Relaxed crystal structures

Zr4C3H (R-3m), relaxed in r2SCAN:
{"group": "R-3m", "cell": {"a": 3.345, "c": 32.208}, "sites": [["Zr", "6c", 0, 0, 0.122], ["Zr", "6c", 0, 0, 0.374], ["C", "3a", 0, 0, 0], ["C", "6c", 0, 0, 0.2474], ["H", "3b", 0, 0, 0.5]]}

VBe4C3 (R-3m), relaxed in r2SCAN:
{"group": "R-3m", "cell": {"a": 3.004, "c": 22.44}, "sites": [["V", "3a", 0, 0, 0], ["C", "3b", 0, 0, 0.5], ["C", "6c", 0, 0, 0.2765], ["Be", "6c", 0, 0, 0.4142], ["Be", "6c", 0, 0, 0.1943]]}

Be4AlC3 (R-3m), relaxed in r2SCAN:
{"group": "R-3m", "cell": {"a": 3.022, "c": 22.549}, "sites": [["Al", "3a", 0, 0, 0], ["C", "3b", 0, 0, 0.5], ["C", "6c", 0, 0, 0.2761], ["Be", "6c", 0, 0, 0.4143], ["Be", "6c", 0, 0, 0.1953]]}

Tc3C (R-3m), relaxed in r2SCAN:
{"group": "R-3m", "cell": {"a": 2.802, "c": 42.826}, "sites": [["Tc", "3a", 0, 0, 0], ["Tc", "3b", 0, 0, 0.5], ["Tc", "6c", 0, 0, 0.2825], ["Tc", "6c", 0, 0, 0.2183], ["C", "6c", 0, 0, 0.0824]]}

Tc3C (R-3m), relaxed in r2SCAN:
{"group": "R-3m", "cell": {"a": 2.836, "c": 41.726}, "sites": [["C", "3a", 0, 0, 0], ["C", "3b", 0, 0, 0.5], ["Tc", "6c", 0, 0, 0.3017], ["Tc", "6c", 0, 0, 0.0821], ["Tc", "6c", 0, 0, 0.1981]]}

MoTc2C (R-3m), relaxed in r2SCAN:
{"group": "R-3m", "cell": {"a": 2.916, "c": 40.875}, "sites": [["C", "3a", 0, 0, 0], ["C", "3b", 0, 0, 0.5], ["Tc", "6c", 0, 0, 0.3025], ["Tc", "6c", 0, 0, 0.0822], ["Mo", "6c", 0, 0, 0.1966]]}

TcBe4C3 (R-3m), relaxed in r2SCAN:
{"group": "R-3m", "cell": {"a": 3.048, "c": 22.748}, "sites": [["Tc", "3a", 0, 0, 0], ["C", "3b", 0, 0, 0.5], ["C", "6c", 0, 0, 0.2737], ["Be", "6c", 0, 0, 0.4154], ["Be", "6c", 0, 0, 0.1938]]}

CrBe4C3 (R-3m), relaxed in r2SCAN:
{"group": "R-3m", "cell": {"a": 3.015, "c": 22.311}, "sites": [["Cr", "3a", 0, 0, 0], ["C", "3b", 0, 0, 0.5], ["C", "6c", 0, 0, 0.2769], ["Be", "6c", 0, 0, 0.4135], ["Be", "6c", 0, 0, 0.1947]]}

MoBe4C3 (R-3m), relaxed in r2SCAN:
{"group": "R-3m", "cell": {"a": 3.011, "c": 46.159}, "sites": [["Mo", "6c", 0, 0, 0.0561], ["C", "6c", 0, 0, 0.3594], ["C", "6c", 0, 0, 0.4195], ["C", "6c", 0, 0, 0.1938], ["Be", "6c", 0, 0, 0.3192], ["Be", "6c", 0, 0, 0.2351], ["Be", "6c", 0, 0, 0.4593], ["Be", "6c", 0, 0, 0.1529]]}

VBe4C3 (P63/mmc), relaxed in r2SCAN:
{"group": "P6_3/mmc", "cell": {"a": 2.989, "c": 15.102}, "sites": [["V", "2d", "2/3", "1/3", 0.25], ["C", "2a", 0, 0, 0], ["C", "4f", "1/3", "2/3", 0.1638], ["Be", "4e", 0, 0, 0.1282], ["Be", "4f", "1/3", "2/3", 0.0411]]}

VBe4C3 (R-3m), relaxed in r2SCAN:
{"group": "R-3m", "cell": {"a": 3.01, "c": 44.419}, "sites": [["C", "3a", 0, 0, 0], ["C", "3b", 0, 0, 0.5], ["V", "6c", 0, 0, 0.3584], ["C", "6c", 0, 0, 0.2784], ["C", "6c", 0, 0, 0.1103], ["Be", "6c", 0, 0, 0.0669], ["Be", "6c", 0, 0, 0.2373], ["Be", "6c", 0, 0, 0.4574], ["Be", "6c", 0, 0, 0.1527]]}
